Relaxed crystal structures

TaCoOsGe (F-43m), relaxed in r2SCAN:
{"group": "F-43m", "cell": {"a": 6.116}, "sites": [["Co", "4c", 0.25, 0.25, 0.25], ["Os", "4d", 0.75, 0.75, 0.75], ["Ta", "4b", 0.5, 0.5, 0.5], ["Ge", "4a", 0, 0, 0]]}

WCoGe (Pnma), relaxed in r2SCAN:
{"group": "Pnma", "cell": {"a": 6.205, "b": 3.61, "c": 7.085}, "sites": [["W", "4c", 0.0229, 0.25, 0.6578], ["Co", "4c", 0.1538, 0.25, 0.0643], ["Ge", "4c", 0.7865, 0.25, 0.1291]]}

WCoGe (Pnma), no spin, relaxed in r2SCAN:
{"group": "Pnma", "cell": {"a": 6.176, "b": 3.63, "c": 7.061}, "sites": [["W", "4c", 0.0248, 0.25, 0.6574], ["Co", "4c", 0.1531, 0.25, 0.0619], ["Ge", "4c", 0.7852, 0.25, 0.1301]]}

TaReCoGe (F-43m), relaxed in r2SCAN:
{"group": "F-43m", "cell": {"a": 6.121}, "sites": [["Co", "4c", 0.25, 0.25, 0.25], ["Re", "4d", 0.75, 0.75, 0.75], ["Ta", "4b", 0.5, 0.5, 0.5], ["Ge", "4a", 0, 0, 0]]}

TaReCoGe (F-43m), no spin, relaxed in r2SCAN:
{"group": "F-43m", "cell": {"a": 6.102}, "sites": [["Co", "4c", 0.25, 0.25, 0.25], ["Re", "4d", 0.75, 0.75, 0.75], ["Ta", "4b", 0.5, 0.5, 0.5], ["Ge", "4a", 0, 0, 0]]}

VCoGe (Pnma), no spin, relaxed in r2SCAN:
{"group": "Pnma", "cell": {"a": 6.02, "b": 3.634, "c": 6.899}, "sites": [["V", "4c", 0.0265, 0.25, 0.6873], ["Co", "4c", 0.1378, 0.25, 0.0606], ["Ge", "4c", 0.7567, 0.25, 0.1207]]}

Ir2CoGe (I4/mcm), relaxed in r2SCAN:
{"group": "I4/mcm", "cell": {"a": 5.234, "c": 7.982}, "sites": [["Co", "4a", 0, 0, 0.25], ["Ge", "4b", 0, 0.5, 0.25], ["Ir", "8h", 0.1889, 0.6889, 0]]}

Os2CoGe (I4/mcm), relaxed in r2SCAN:
{"group": "I4/mcm", "cell": {"a": 5.294, "c": 7.787}, "sites": [["Co", "4a", 0, 0, 0.25], ["Ge", "4b", 0, 0.5, 0.25], ["Os", "8h", 0.1927, 0.6927, 0]]}
